Relaxed surfaces of Zr3CBi (Cmcm)

Miller indices refer to the conventional cell with roughly a = 3.5 Å, b = 12.3 Å, c = 9.1 Å. A slab's termination, or an adsorbate's site, needn't be the most stable one. Unless it was free, the lattice is the bulk crystal's, which may come from another functional.

A (010) slab with Bi2 beyond the crystal's formula (Bi6C4Zr12), relaxed in r2SCAN:
22
Lattice="3.5881 0 0 0 9.0467 0 0 0 27.1078" pbc="T T F"
Bi 1.794 2.262 7.528
Bi 0 6.785 7.524
Zr 1.794 4.903 9.1
Zr 1.794 8.667 9.1
Zr 0 2.262 10.076
C 0 0.023 10.538
C 0 4.5 10.538
Zr 0 6.785 11.032
Zr 1.794 0.398 12.01
Zr 1.794 4.125 12.01
Bi 1.794 6.785 13.499
Bi 0 2.262 13.609
Zr 0 4.922 15.098
Zr 0 8.648 15.098
Zr 1.794 2.262 16.076
C 1.794 4.546 16.57
C 1.794 9.024 16.57
Zr 1.794 6.785 17.032
Zr 0 0.38 18.008
Zr 0 4.143 18.008
Bi 1.794 2.262 19.584
Bi 0 6.785 19.58

A (010) slab with Bi6Zr6 beyond the crystal's formula (Bi12C6Zr24), relaxed in r2SCAN:
42
Lattice="7.1762 0 0 0 9.0467 0 0 0 27.1078" pbc="T T F"
Bi 5.319 2.248 7.572
Bi 1.84 2.26 7.564
Bi -0.001 6.77 7.559
Bi 3.587 6.828 7.66
Zr 1.798 4.873 9.1
Zr 5.377 4.868 9.099
Zr 1.683 8.696 9.094
Zr 5.499 8.684 9.098
Zr 0.004 2.282 10.095
Zr 3.577 2.239 10.188
C 0 4.516 10.549
C 3.586 4.508 10.549
C 7.169 0.048 10.562
Zr 0.006 6.798 11.045
Zr 3.577 6.796 11.038
Zr 1.791 4.172 12.03
Zr 5.38 4.157 12.019
Zr 1.665 0.385 12.085
Zr 5.51 0.375 12.111
Bi 3.586 2.246 13.531
Bi 5.38 6.731 13.487
Bi 0.002 2.316 13.621
Bi 1.796 6.8 13.576
Zr 3.717 8.661 15.023
Zr 7.049 8.672 14.997
Zr 0.002 4.89 15.089
Zr 3.591 4.875 15.078
Zr 5.376 2.249 16.063
Zr 1.806 2.251 16.07
C 5.389 8.999 16.546
C 1.796 4.538 16.559
C 5.382 4.531 16.558
Zr 1.805 6.807 16.92
Zr 5.378 6.765 17.013
Zr 3.699 0.351 18.014
Zr 7.059 0.363 18.01
Zr 0.005 4.179 18.009
Zr 3.585 4.174 18.007
Bi 1.795 2.219 19.448
Bi 5.383 2.276 19.549
Bi 0.063 6.799 19.536
Bi 3.542 6.786 19.544

A (010) slab with Bi2 beyond the crystal's formula (Bi10C8Zr24), relaxed in r2SCAN:
42
Lattice="7.1762 0 0 0 9.0467 0 0 0 27.1078" pbc="T T F"
Bi 1.804 2.262 7.513
Bi 5.373 2.262 7.514
Bi 0.002 6.785 7.567
Zr 1.795 4.951 9.115
Zr 5.382 4.953 9.114
Zr 1.795 8.619 9.115
Zr 5.382 8.617 9.114
Zr 0.001 2.262 10.055
Zr 3.589 2.262 10.063
C 0 0.014 10.518
C 0 4.509 10.518
C 3.589 4.524 10.522
C 3.589 9.046 10.522
Zr 0.002 6.785 11.067
Zr 3.587 6.785 11.09
Zr 1.79 0.4 11.999
Zr 5.388 0.398 11.998
Zr 1.79 4.124 11.999
Zr 5.388 4.125 11.998
Bi 1.791 6.785 13.524
Bi 5.383 6.785 13.513
Bi 3.591 2.262 13.584
Bi 7.175 2.262 13.594
Zr 3.592 4.923 15.108
Zr 7.17 4.922 15.11
Zr 3.592 8.647 15.108
Zr 7.17 8.649 15.11
Zr 1.795 2.262 16.018
Zr 5.38 2.262 16.041
C 1.793 0.001 16.586
C 1.793 4.522 16.586
C 5.382 4.538 16.59
C 5.382 9.032 16.59
Zr 1.793 6.785 17.045
Zr 5.381 6.785 17.053
Zr 0 0.429 17.994
Zr 3.587 0.428 17.993
Zr 0 4.094 17.994
Zr 3.587 4.095 17.993
Bi 5.38 2.262 19.541
Bi 0.009 6.785 19.594
Bi 3.579 6.785 19.595
